Relaxed crystal structures

VMo2C2 (R-3m), relaxed in r2SCAN:
{"group": "R-3m", "cell": {"a": 2.971, "c": 21.63}, "sites": [["V", "3a", 0, 0, 0], ["Mo", "6c", 0, 0, 0.2219], ["C", "6c", 0, 0, 0.3892]]}

TaW2C2 (R-3m), relaxed in r2SCAN:
{"group": "R-3m", "cell": {"a": 3.052, "c": 22.146}, "sites": [["Ta", "3a", 0, 0, 0], ["W", "6c", 0, 0, 0.2193], ["C", "6c", 0, 0, 0.3938]]}

ScRe2C2 (R-3m), relaxed in r2SCAN:
{"group": "R-3m", "cell": {"a": 2.98, "c": 22.728}, "sites": [["Sc", "3a", 0, 0, 0], ["Re", "6c", 0, 0, 0.2174], ["C", "6c", 0, 0, 0.3977]]}

Pa2ReC2 (I4/mmm), relaxed in r2SCAN:
{"group": "I4/mmm", "cell": {"a": 3.561, "c": 12.795}, "sites": [["Re", "2a", 0, 0, 0], ["Pa", "4e", 0, 0, 0.3534], ["C", "4e", 0, 0, 0.1658]]}

LuW3C (P4/mmm), relaxed in r2SCAN:
{"group": "P4/mmm", "cell": {"a": 3.319, "c": 7}, "sites": [["C", "1a", 0, 0, 0], ["Lu", "1c", 0.5, 0.5, 0], ["W", "2g", 0, 0, 0.2904], ["W", "1d", 0.5, 0.5, 0.5]]}

HfTaW2C (P4/mmm), relaxed in PBEsol:
{"group": "P4/mmm", "cell": {"a": 3.266, "c": 7.075}, "sites": [["C", "1a", 0, 0, 0], ["Hf", "1c", 0.5, 0.5, 0], ["W", "2g", 0, 0, 0.2864], ["Ta", "1d", 0.5, 0.5, 0.5]]}

HfTaW3C2 (I4mm), relaxed in r2SCAN:
{"group": "I4mm", "cell": {"a": 3.23, "c": 18.47}, "sites": [["W", "2a", 0, 0, 0], ["Hf", "2a", 0, 0, 0.1897], ["C", "2a", 0, 0, 0.3085], ["W", "2a", 0, 0, 0.4194], ["W", "2a", 0, 0, 0.5795], ["C", "2a", 0, 0, 0.6924], ["Ta", "2a", 0, 0, 0.8101]]}

Ta2VW2C2 (I4/mmm), relaxed in PBEsol:
{"group": "I4/mmm", "cell": {"a": 3.133, "c": 18.218}, "sites": [["V", "2a", 0, 0, 0], ["Ta", "4e", 0, 0, 0.1896], ["C", "4e", 0, 0, 0.308], ["W", "4e", 0, 0, 0.4222]]}

ScW3C (P4/mmm), relaxed in r2SCAN:
{"group": "P4/mmm", "cell": {"a": 3.249, "c": 7.023}, "sites": [["C", "1a", 0, 0, 0], ["Sc", "1c", 0.5, 0.5, 0], ["W", "2g", 0, 0, 0.2869], ["W", "1d", 0.5, 0.5, 0.5]]}

HfTaW2C (P4/mmm), relaxed in r2SCAN:
{"group": "P4/mmm", "cell": {"a": 3.292, "c": 7.088}, "sites": [["C", "1a", 0, 0, 0], ["Hf", "1c", 0.5, 0.5, 0], ["W", "2g", 0, 0, 0.286], ["Ta", "1d", 0.5, 0.5, 0.5]]}
